Relaxed crystal structures

RhCuH (P4/mmm), relaxed in r2SCAN:
{"group": "P4/mmm", "cell": {"a": 2.743, "c": 3.739}, "sites": [["Rh", "1a", 0, 0, 0], ["Cu", "1d", 0.5, 0.5, 0.5], ["H", "1c", 0.5, 0.5, 0]]}

RhCuH2 (P4/mmm), relaxed in r2SCAN:
{"group": "P4/mmm", "cell": {"a": 2.874, "c": 3.667}, "sites": [["Rh", "1a", 0, 0, 0], ["Cu", "1d", 0.5, 0.5, 0.5], ["H", "1c", 0.5, 0.5, 0], ["H", "1b", 0, 0, 0.5]]}

RhCuH2 (R-3m), relaxed in r2SCAN:
{"group": "R-3m", "cell": {"a": 2.896, "c": 12.967}, "sites": [["Rh", "3a", 0, 0, 0], ["Cu", "3b", 0, 0, 0.5], ["H", "6c", 0, 0, 0.2701]]}

RhCuH2 (R-3m), relaxed in r2SCAN:
{"group": "R-3m", "cell": {"a": 2.955, "c": 13.557}, "sites": [["Rh", "3a", 0, 0, 0], ["Cu", "3b", 0, 0, 0.5], ["H", "6c", 0, 0, 0.378]]}

RhCuH3 (P3m1), relaxed in r2SCAN:
{"group": "P3m1", "cell": {"a": 3.039, "c": 4.435}, "sites": [["Rh", "1a", 0, 0, 0], ["Cu", "1b", "1/3", "2/3", 0.5145], ["H", "1b", "1/3", "2/3", 0.1141], ["H", "1a", 0, 0, 0.4015], ["H", "1c", "2/3", "1/3", 0.8394]]}

RhCuH2 (P-4m2), relaxed in r2SCAN:
{"group": "P-4m2", "cell": {"a": 2.941, "c": 3.8}, "sites": [["Rh", "1a", 0, 0, 0], ["Cu", "1c", 0.5, 0.5, 0.5], ["H", "2g", 0, 0.5, 0.2395]]}

RhCuH2 (P3m1), relaxed in r2SCAN:
{"group": "P3m1", "cell": {"a": 2.906, "c": 4.479}, "sites": [["Rh", "1a", 0, 0, 0], ["Cu", "1b", "1/3", "2/3", 0.5233], ["H", "1b", "1/3", "2/3", 0.1545], ["H", "1c", "2/3", "1/3", 0.8173]]}

RhCuH2 (P-6m2), relaxed in r2SCAN:
{"group": "P-6m2", "cell": {"a": 2.835, "c": 4.422}, "sites": [["Rh", "1a", 0, 0, 0], ["Cu", "1d", "1/3", "2/3", 0.5], ["H", "2i", "2/3", "1/3", 0.222]]}
